Relaxed structures from a DFT study of the reaction Ru(dmbd)(CO)3 → C9H9O3Ru* + H* (dissociative adsorption; dmbd = 2,3-dimethylbutadiene) on Ru(0001), with a quarter layer of O in hcp hollows (2×2)

They can include metastable forms and reference structures, such as a clean host or a free molecule. Learned potentials proposed many of the starting structures, and made any amorphous part.

A slab (C9H10O7Ru65), relaxed in r2SCAN+rVV10 with the first 32 atoms held:
91
Lattice="10.788 0 0 -5.394 9.3427 0 0 0 27.5" pbc="T T F"
Ru 0 1.557 6
Ru 2.697 1.557 6
Ru 5.394 1.557 6
Ru 8.091 1.557 6
Ru -1.348 3.893 6
Ru 1.349 3.893 6
Ru 4.046 3.893 6
Ru 6.743 3.893 6
Ru -2.697 6.229 6
Ru 0 6.229 6
Ru 2.697 6.229 6
Ru 5.394 6.229 6
Ru -4.045 8.564 6
Ru -1.348 8.564 6
Ru 1.349 8.564 6
Ru 4.046 8.564 6
Ru 1.349 0.779 8.126
Ru 4.045 0.779 8.126
Ru 6.743 0.779 8.126
Ru 9.44 0.779 8.126
Ru 0 3.114 8.126
Ru 2.697 3.114 8.126
Ru 5.394 3.114 8.126
Ru 8.091 3.114 8.126
Ru -1.348 5.45 8.126
Ru 1.349 5.45 8.126
Ru 4.046 5.45 8.126
Ru 6.743 5.45 8.126
Ru -2.697 7.786 8.126
Ru 0 7.786 8.126
Ru 2.697 7.786 8.126
Ru 5.394 7.786 8.126
Ru 0.013 1.55 10.247
Ru 5.389 1.553 10.225
Ru -2.696 6.235 10.225
Ru 2.691 6.232 10.209
Ru 2.693 1.507 10.278
Ru 8.087 1.527 10.26
Ru -1.325 3.911 10.26
Ru 1.317 3.911 10.257
Ru 4.065 3.911 10.256
Ru 6.717 3.907 10.254
Ru -0.004 6.211 10.271
Ru 5.388 6.202 10.257
Ru -4.005 8.593 10.278
Ru -1.39 8.588 10.287
Ru 1.362 8.576 10.271
Ru 4.014 8.583 10.257
Ru 8.091 3.114 12.253
Ru 2.695 3.157 12.267
Ru 5.415 3.221 12.336
Ru 4.117 5.408 12.34
Ru 6.66 5.378 12.335
Ru -0.016 7.795 12.282
Ru 5.355 7.765 12.268
Ru 6.826 0.736 12.351
Ru 9.338 0.752 12.355
Ru -0.027 3.216 12.355
Ru -1.27 5.399 12.352
Ru 1.264 5.417 12.354
Ru 2.684 7.877 12.353
Ru 4.042 0.756 12.497
Ru -2.68 7.8 12.496
Ru 1.374 0.763 12.57
O 5.537 1.656 13.534
O -2.713 6.055 13.532
O 2.697 6.23 13.493
O -0.176 1.66 13.567
C 2.827 1.742 13.934
C -4.145 8.358 13.936
O 2.842 2.908 14.377
O 5.642 7.762 14.379
H -0.194 6.563 14.872
H 0.921 8.411 14.852
Ru -2.688 9.336 14.928
H 6.441 0.7 15.524
H -1.55 5.705 15.613
C 0.705 9.031 15.727
C -0.816 6.492 15.768
C 1.352 0.793 15.976
C -0.731 9.01 16.136
C -1.469 7.78 16.151
H 4.489 1.792 16.363
H -3.425 6.942 16.413
C 4.005 0.843 16.569
O 0.544 1.269 16.624
H -0.155 6.192 16.589
C -2.812 7.818 16.596
H 1.299 8.624 16.554
H 3.379 0.831 17.453
H -3.084 8.391 17.474

A slab (C9H10O7Ru65), relaxed in r2SCAN+rVV10 with the first 32 atoms held:
91
Lattice="10.788 0 0 -5.394 9.3427 0 0 0 27.5" pbc="T T F"
Ru 0 1.557 6
Ru 2.697 1.557 6
Ru 5.394 1.557 6
Ru 8.091 1.557 6
Ru -1.348 3.893 6
Ru 1.348 3.893 6
Ru 4.045 3.893 6
Ru 6.743 3.893 6
Ru -2.697 6.228 6
Ru 0 6.228 6
Ru 2.697 6.228 6
Ru 5.394 6.228 6
Ru -4.045 8.564 6
Ru -1.348 8.564 6
Ru 1.348 8.564 6
Ru 4.045 8.564 6
Ru 1.348 0.779 8.126
Ru 4.045 0.779 8.126
Ru 6.743 0.779 8.126
Ru 9.44 0.779 8.126
Ru 0 3.114 8.126
Ru 2.697 3.114 8.126
Ru 5.394 3.114 8.126
Ru 8.091 3.114 8.126
Ru -1.348 5.45 8.126
Ru 1.348 5.45 8.126
Ru 4.045 5.45 8.126
Ru 6.743 5.45 8.126
Ru -2.697 7.786 8.126
Ru 0 7.786 8.126
Ru 2.697 7.786 8.126
Ru 5.394 7.786 8.126
Ru -0.005 1.559 10.217
Ru 5.39 1.559 10.22
Ru -2.702 6.231 10.218
Ru 2.692 6.232 10.219
Ru 2.692 1.531 10.277
Ru 8.088 1.53 10.275
Ru -1.326 3.909 10.277
Ru 1.322 3.908 10.277
Ru 4.067 3.91 10.275
Ru 6.715 3.909 10.274
Ru -0.004 6.207 10.283
Ru 5.39 6.2 10.274
Ru -4.023 8.582 10.275
Ru -1.371 8.578 10.284
Ru 1.365 8.58 10.282
Ru 4.021 8.581 10.271
Ru 2.695 3.117 12.274
Ru 8.087 3.115 12.272
Ru -0.004 7.79 12.331
Ru 5.392 7.787 12.271
Ru 1.421 0.735 12.37
Ru 3.957 0.744 12.364
Ru 6.824 0.748 12.365
Ru 9.359 0.735 12.368
Ru -0.003 3.206 12.374
Ru 5.39 3.214 12.369
Ru -1.281 5.393 12.36
Ru 1.271 5.392 12.362
Ru 4.122 5.406 12.372
Ru 6.657 5.406 12.37
Ru -2.712 7.88 12.363
Ru 2.711 7.875 12.355
O -0.004 1.558 13.508
O 5.388 1.571 13.498
O -2.705 6.228 13.503
O 2.69 6.228 13.504
H 0.771 7.414 14.323
H -0.99 6.97 14.777
H 2.303 8.53 14.826
C -0.145 7.635 14.892
H 3.408 0.808 15.24
C -0.341 8.852 15.633
H -2.455 8.532 15.757
C 2.09 8.954 15.804
C -1.73 9.331 15.923
C 6.21 0.211 16.076
H 6.043 2.315 16.112
H 8.35 0.073 16.266
O 2.775 5.098 16.452
C 2.06 5.974 16.616
C 6.113 1.496 16.836
H 3.552 0.36 16.941
Ru 0.88 7.472 16.885
H 7.006 1.66 17.438
H 5.237 1.55 17.481
C -0.616 6.533 17.635
O -1.534 5.988 18.045
C 1.559 7.979 18.577
O 1.974 8.331 19.584

A slab (C9H10O7Ru65), relaxed in r2SCAN+rVV10 with the first 32 atoms held:
91
Lattice="10.788 0 0 -5.394 9.3427 0 0 0 27.5" pbc="T T F"
Ru 0 1.557 6
Ru 2.697 1.557 6
Ru 5.394 1.557 6
Ru 8.091 1.557 6
Ru -1.348 3.893 6
Ru 1.349 3.893 6
Ru 4.046 3.893 6
Ru 6.743 3.893 6
Ru -2.697 6.229 6
Ru 0 6.229 6
Ru 2.697 6.229 6
Ru 5.394 6.229 6
Ru -4.045 8.564 6
Ru -1.348 8.564 6
Ru 1.349 8.564 6
Ru 4.046 8.564 6
Ru 1.349 0.779 8.126
Ru 4.045 0.779 8.126
Ru 6.743 0.779 8.126
Ru 9.44 0.779 8.126
Ru 0 3.114 8.126
Ru 2.697 3.114 8.126
Ru 5.394 3.114 8.126
Ru 8.091 3.114 8.126
Ru -1.348 5.45 8.126
Ru 1.349 5.45 8.126
Ru 4.046 5.45 8.126
Ru 6.743 5.45 8.126
Ru -2.697 7.786 8.126
Ru 0 7.786 8.126
Ru 2.697 7.786 8.126
Ru 5.394 7.786 8.126
Ru 0.004 1.556 10.227
Ru 5.384 1.555 10.227
Ru -2.699 6.241 10.234
Ru 2.693 6.229 10.207
Ru 2.694 1.507 10.292
Ru 8.088 1.531 10.256
Ru -1.326 3.909 10.257
Ru 1.323 3.904 10.262
Ru 4.066 3.906 10.261
Ru 6.715 3.908 10.257
Ru -0.006 6.201 10.26
Ru 5.393 6.201 10.259
Ru -4.004 8.59 10.285
Ru -1.396 8.589 10.287
Ru 1.369 8.582 10.256
Ru 4.019 8.58 10.256
Ru 9.338 0.75 12.342
Ru 6.839 0.751 12.344
Ru 8.089 3.115 12.251
Ru -0.026 3.211 12.345
Ru 2.694 3.155 12.284
Ru 5.416 3.209 12.345
Ru -1.28 5.377 12.349
Ru 1.264 5.404 12.345
Ru 4.124 5.405 12.342
Ru 6.669 5.376 12.348
Ru 0.035 7.77 12.271
Ru 5.354 7.769 12.272
Ru 2.695 7.877 12.339
Ru 1.354 0.781 12.544
Ru 4.037 0.781 12.545
Ru -2.698 7.771 12.577
O 2.694 6.229 13.475
O -0.193 1.661 13.556
O 5.581 1.662 13.558
O -2.701 5.986 13.581
C 2.694 1.837 14.048
C -4.259 8.432 13.97
C -1.141 8.429 13.972
O 2.698 3.005 14.436
O -0.112 7.886 14.403
O 5.499 7.888 14.4
Ru 2.694 0.035 14.79
H 0.29 0.62 16.194
H 5.096 0.624 16.202
C 1.351 0.654 16.419
C 4.034 0.657 16.422
H -3.821 6.659 16.594
H -1.592 6.655 16.621
H 1.713 1.613 16.771
H 3.668 1.613 16.774
C -3.417 8.775 16.806
C -1.985 8.776 16.809
H -0.16 7.656 16.882
H 5.543 7.658 16.898
C -4.19 7.534 17.13
C -1.21 7.537 17.136
H -4.095 7.329 18.201
H -1.286 7.351 18.212

A slab (C9H10O7Ru65), relaxed in r2SCAN+rVV10 with the first 32 atoms held:
91
Lattice="10.788 0 0 -5.394 9.3427 0 0 0 27.5" pbc="T T F"
Ru 0 1.557 6
Ru 2.697 1.557 6
Ru 5.394 1.557 6
Ru 8.091 1.557 6
Ru -1.348 3.893 6
Ru 1.349 3.893 6
Ru 4.046 3.893 6
Ru 6.743 3.893 6
Ru -2.697 6.229 6
Ru 0 6.229 6
Ru 2.697 6.229 6
Ru 5.394 6.229 6
Ru -4.045 8.564 6
Ru -1.348 8.564 6
Ru 1.349 8.564 6
Ru 4.046 8.564 6
Ru 1.349 0.779 8.126
Ru 4.045 0.779 8.126
Ru 6.743 0.779 8.126
Ru 9.44 0.779 8.126
Ru 0 3.114 8.126
Ru 2.697 3.114 8.126
Ru 5.394 3.114 8.126
Ru 8.091 3.114 8.126
Ru -1.348 5.45 8.126
Ru 1.349 5.45 8.126
Ru 4.046 5.45 8.126
Ru 6.743 5.45 8.126
Ru -2.697 7.786 8.126
Ru 0 7.786 8.126
Ru 2.697 7.786 8.126
Ru 5.394 7.786 8.126
Ru 5.375 1.548 10.245
Ru 8.087 1.532 10.248
Ru -0.005 1.552 10.223
Ru -1.332 3.908 10.247
Ru 1.328 3.909 10.248
Ru -2.705 6.237 10.213
Ru -0.001 6.206 10.249
Ru 2.696 6.234 10.206
Ru 2.695 1.51 10.274
Ru 4.072 3.907 10.256
Ru 6.717 3.907 10.257
Ru 5.389 6.237 10.285
Ru -4.024 8.582 10.288
Ru -1.392 8.593 10.292
Ru 1.37 8.58 10.253
Ru 4.034 8.576 10.279
Ru 8.091 3.105 12.248
Ru 6.821 0.765 12.34
Ru 2.693 3.149 12.258
Ru -0.021 3.226 12.325
Ru -1.263 5.382 12.315
Ru 1.27 5.402 12.328
Ru 4.108 5.402 12.339
Ru 6.66 5.391 12.329
Ru 0.043 7.762 12.28
Ru 9.353 0.78 12.365
Ru 5.421 3.221 12.35
Ru -2.694 7.83 12.443
Ru 2.671 7.862 12.365
Ru 1.357 0.754 12.495
Ru 5.429 7.751 12.458
Ru 4.048 0.757 12.578
H 4.093 8.593 13.335
O -0.135 1.694 13.535
O -2.683 6.104 13.456
O 2.661 6.195 13.492
O 5.57 1.683 13.579
C 2.546 1.698 13.911
C -1.141 8.398 14.011
O 2.523 2.873 14.344
O -0.167 7.765 14.427
C 5.419 7.21 14.649
H 5.614 6.138 14.703
H 4.381 7.377 14.935
Ru -2.698 9.284 14.895
H -0.073 0.511 15.391
H 7.217 5.283 15.459
C -4.473 7.945 15.555
H -1.894 5.748 15.762
C -4.68 9.319 15.907
C 3.607 1.084 16.085
C -2.927 5.894 16.083
C -3.288 7.345 16.117
O 4.208 1.769 16.775
C -2.414 8.195 16.845
H 0.879 0.287 16.932
H -3.001 5.532 17.114
H -1.435 7.79 17.082
H -2.807 8.877 17.589

A slab (C9H10O7Ru65), relaxed in r2SCAN+rVV10 with the first 32 atoms held:
91
Lattice="10.788 0 0 -5.394 9.3427 0 0 0 27.5" pbc="T T F"
Ru 0 1.557 6
Ru 2.697 1.557 6
Ru 5.394 1.557 6
Ru 8.091 1.557 6
Ru -1.348 3.893 6
Ru 1.348 3.893 6
Ru 4.045 3.893 6
Ru 6.743 3.893 6
Ru -2.697 6.228 6
Ru 0 6.228 6
Ru 2.697 6.228 6
Ru 5.394 6.228 6
Ru -4.045 8.564 6
Ru -1.348 8.564 6
Ru 1.348 8.564 6
Ru 4.045 8.564 6
Ru 1.348 0.779 8.126
Ru 4.045 0.779 8.126
Ru 6.743 0.779 8.126
Ru 9.44 0.779 8.126
Ru 0 3.114 8.126
Ru 2.697 3.114 8.126
Ru 5.394 3.114 8.126
Ru 8.091 3.114 8.126
Ru -1.348 5.45 8.126
Ru 1.348 5.45 8.126
Ru 4.045 5.45 8.126
Ru 6.743 5.45 8.126
Ru -2.697 7.786 8.126
Ru 0 7.786 8.126
Ru 2.697 7.786 8.126
Ru 5.394 7.786 8.126
Ru -0.001 1.553 10.222
Ru 5.386 1.56 10.216
Ru -2.703 6.238 10.229
Ru 2.692 6.232 10.213
Ru 2.704 1.535 10.27
Ru 8.096 1.531 10.268
Ru -1.327 3.907 10.266
Ru 1.327 3.908 10.27
Ru 4.057 3.911 10.263
Ru 6.72 3.915 10.264
Ru 0.002 6.209 10.277
Ru 5.389 6.196 10.257
Ru -4.024 8.583 10.27
Ru -1.362 8.596 10.296
Ru 1.358 8.58 10.277
Ru 4.015 8.583 10.263
Ru 6.834 0.748 12.346
Ru 2.698 3.103 12.272
Ru 8.086 3.113 12.264
Ru 5.387 3.228 12.338
Ru -1.273 5.38 12.343
Ru 0 7.771 12.327
Ru 5.358 7.767 12.28
Ru 9.354 0.732 12.374
Ru 1.385 0.761 12.377
Ru -0.002 3.211 12.361
Ru 1.275 5.386 12.358
Ru 4.117 5.412 12.361
Ru 6.649 5.396 12.366
Ru -2.711 7.833 12.378
Ru 2.706 7.875 12.352
Ru 3.963 0.721 12.509
H -4.236 8.525 13.381
O -0.037 1.615 13.518
O 5.492 1.659 13.472
O -2.684 6.156 13.507
O 2.687 6.228 13.509
C 3.69 0.121 14.623
H -0.884 6.861 14.572
H 0.945 7.188 14.643
C -0.069 7.566 14.692
H -2.49 8.715 14.74
H 3.376 1.039 15.116
C -0.407 8.93 15.081
H 2.296 8.381 15.405
H 6.181 2.434 15.708
C 5.96 0.319 15.835
C 1.783 8.972 16.158
C 5.719 1.699 16.372
H 4.662 1.943 16.46
H 7.849 0.136 16.843
Ru 0.107 7.801 16.96
C -1.677 7.122 17.252
H 6.182 1.804 17.354
O -2.741 6.729 17.387
C 1.145 6.263 17.458
O 1.798 5.366 17.732
C 0.165 8.6 18.657
O 0.215 9.122 19.675
